Relaxed crystal structures

Zr10Co9CuSn2Bi8 (P-4), relaxed in r2SCAN:
{"group": "P-4", "cell": {"a": 9.777, "c": 6.181}, "sites": [["Cu", "1a", 0, 0, 0], ["Co", "1d", 0.5, 0.5, 0.5], ["Co", "4h", 0.3983, 0.1981, 0.0063], ["Co", "4h", 0.3006, 0.9008, 0.4988], ["Zr", "4h", 0.2102, 0.1017, 0.2546], ["Zr", "4h", 0.7051, 0.5963, 0.7486], ["Zr", "2g", 0, 0.5, 0.2475], ["Bi", "4h", 0.2021, 0.101, 0.7478], ["Bi", "4h", 0.6999, 0.5958, 0.2487], ["Sn", "2g", 0, 0.5, 0.7484]]}

Zr10Ni10Cu3Sn4Bi9 (R3), relaxed in r2SCAN:
{"group": "R3", "cell": {"a": 15.753, "c": 10.625}, "sites": [["Zr", "3a", 0, 0, 0], ["Zr", "9b", 0.4582, 0.8434, 0.0075], ["Zr", "9b", 0.9255, 0.6915, 0.0047], ["Zr", "9b", 0.6158, 0.4559, 0.0143], ["Ni", "3a", 0, 0, 0.2598], ["Cu", "9b", 0.2328, 0.9251, 0.2652], ["Ni", "9b", 0.4597, 0.8436, 0.2593], ["Ni", "9b", 0.9337, 0.6973, 0.2502], ["Ni", "9b", 0.6082, 0.4501, 0.2522], ["Sn", "3a", 0, 0, 0.5077], ["Bi", "9b", 0.2369, 0.9249, 0.5154], ["Sn", "9b", 0.4601, 0.8552, 0.5156], ["Bi", "9b", 0.9157, 0.6935, 0.4982], ["Bi", "9b", 0.6154, 0.4675, 0.5043]]}

Zr10Co5Ir4CuSn2Bi8 (P-4), relaxed in r2SCAN:
{"group": "P-4", "cell": {"a": 9.934, "c": 6.325}, "sites": [["Cu", "1a", 0, 0, 0], ["Co", "1d", 0.5, 0.5, 0.5], ["Ir", "4h", 0.3992, 0.1967, 0.0056], ["Co", "4h", 0.2982, 0.9014, 0.4969], ["Zr", "4h", 0.2063, 0.0986, 0.2596], ["Zr", "4h", 0.7048, 0.5995, 0.7472], ["Zr", "2g", 0, 0.5, 0.2537], ["Bi", "4h", 0.1974, 0.0972, 0.7424], ["Bi", "4h", 0.6996, 0.5975, 0.2638], ["Sn", "2g", 0, 0.5, 0.7373]]}

Zr10Co5Ir4CuSn2Bi8 (P2), relaxed in r2SCAN:
{"group": "P2", "cell": {"a": 9.945, "b": 6.295, "c": 9.97, "beta": 89.74}, "sites": [["Cu", "1a", 0, 0.0009, 0], ["Co", "1d", 0.5, 0.4998, 0.5], ["Ir", "2e", 0.1977, 0.0057, 0.3996], ["Co", "2e", 0.6026, 0.9921, 0.1986], ["Co", "2e", 0.8994, 0.4972, 0.3005], ["Ir", "2e", 0.6984, 0.5015, 0.9016], ["Zr", "2e", 0.0975, 0.2567, 0.2077], ["Zr", "2e", 0.7895, 0.7473, 0.1055], ["Zr", "2e", 0.5942, 0.7497, 0.7028], ["Zr", "2e", 0.2953, 0.2526, 0.5989], ["Zr", "1c", 0.5, 0.2425, 0], ["Zr", "1b", 0, 0.7468, 0.5], ["Bi", "2e", 0.0918, 0.748, 0.1988], ["Bi", "2e", 0.7995, 0.2457, 0.1065], ["Bi", "2e", 0.588, 0.2493, 0.6969], ["Bi", "2e", 0.3029, 0.7435, 0.6004], ["Sn", "1c", 0.5, 0.7609, 0], ["Sn", "1b", 0, 0.2628, 0.5]]}

Zr10Rh9CuSn2Bi8 (P-4), relaxed in r2SCAN:
{"group": "P-4", "cell": {"a": 10.097, "c": 6.387}, "sites": [["Cu", "1a", 0, 0, 0], ["Rh", "1d", 0.5, 0.5, 0.5], ["Rh", "4h", 0.3985, 0.1972, 0.0058], ["Rh", "4h", 0.3, 0.9012, 0.4982], ["Zr", "4h", 0.2075, 0.1005, 0.2546], ["Zr", "4h", 0.7045, 0.5976, 0.7493], ["Zr", "2g", 0, 0.5, 0.2477], ["Bi", "4h", 0.1976, 0.0983, 0.7539], ["Bi", "4h", 0.7003, 0.597, 0.2491], ["Sn", "2g", 0, 0.5, 0.7481]]}

Hf4Zr6Co9AuSn2Bi8 (P-4), relaxed in r2SCAN:
{"group": "P-4", "cell": {"a": 9.804, "c": 6.198}, "sites": [["Au", "1a", 0, 0, 0], ["Co", "1d", 0.5, 0.5, 0.5], ["Co", "4h", 0.3986, 0.1985, 0.007], ["Co", "4h", 0.3011, 0.9008, 0.4992], ["Hf", "4h", 0.2128, 0.1024, 0.2539], ["Zr", "4h", 0.7042, 0.5942, 0.7485], ["Zr", "2g", 0, 0.5, 0.2467], ["Bi", "4h", 0.2088, 0.1052, 0.7382], ["Bi", "4h", 0.7007, 0.5962, 0.2485], ["Sn", "2g", 0, 0.5, 0.7482]]}

Hf4Zr6Rh9AuSn2Bi8 (P-4), relaxed in r2SCAN:
{"group": "P-4", "cell": {"a": 10.116, "c": 6.403}, "sites": [["Au", "1a", 0, 0, 0], ["Rh", "1d", 0.5, 0.5, 0.5], ["Rh", "4h", 0.3983, 0.1973, 0.0078], ["Rh", "4h", 0.2999, 0.9011, 0.4987], ["Hf", "4h", 0.2092, 0.1009, 0.2548], ["Zr", "4h", 0.7039, 0.5961, 0.749], ["Zr", "2g", 0, 0.5, 0.246], ["Bi", "4h", 0.2047, 0.1024, 0.7448], ["Bi", "4h", 0.7008, 0.5969, 0.2489], ["Sn", "2g", 0, 0.5, 0.7468]]}

BiCdTeI3 (P3m1), relaxed in r2SCAN:
{"group": "P3m1", "cell": {"a": 4.346, "c": 14.522}, "sites": [["Cd", "1a", 0, 0, 0], ["I", "1b", "1/3", "2/3", 0.1173], ["I", "1c", "2/3", "1/3", 0.8844], ["Bi", "1a", 0, 0, 0.4862], ["Te", "1c", "2/3", "1/3", 0.3679], ["I", "1b", "1/3", "2/3", 0.6308]]}

Hf4Zr6Rh9AuPb2Bi8 (P-4), relaxed in r2SCAN:
{"group": "P-4", "cell": {"a": 10.14, "c": 6.416}, "sites": [["Au", "1a", 0, 0, 0], ["Rh", "1d", 0.5, 0.5, 0.5], ["Rh", "4h", 0.3967, 0.2004, 0.0034], ["Rh", "4h", 0.2966, 0.8996, 0.5034], ["Hf", "4h", 0.2079, 0.1014, 0.2545], ["Zr", "4h", 0.7026, 0.5964, 0.7491], ["Zr", "2g", 0, 0.5, 0.2457], ["Bi", "4h", 0.2044, 0.1026, 0.7449], ["Bi", "4h", 0.7007, 0.597, 0.2492], ["Pb", "2g", 0, 0.5, 0.7463]]}
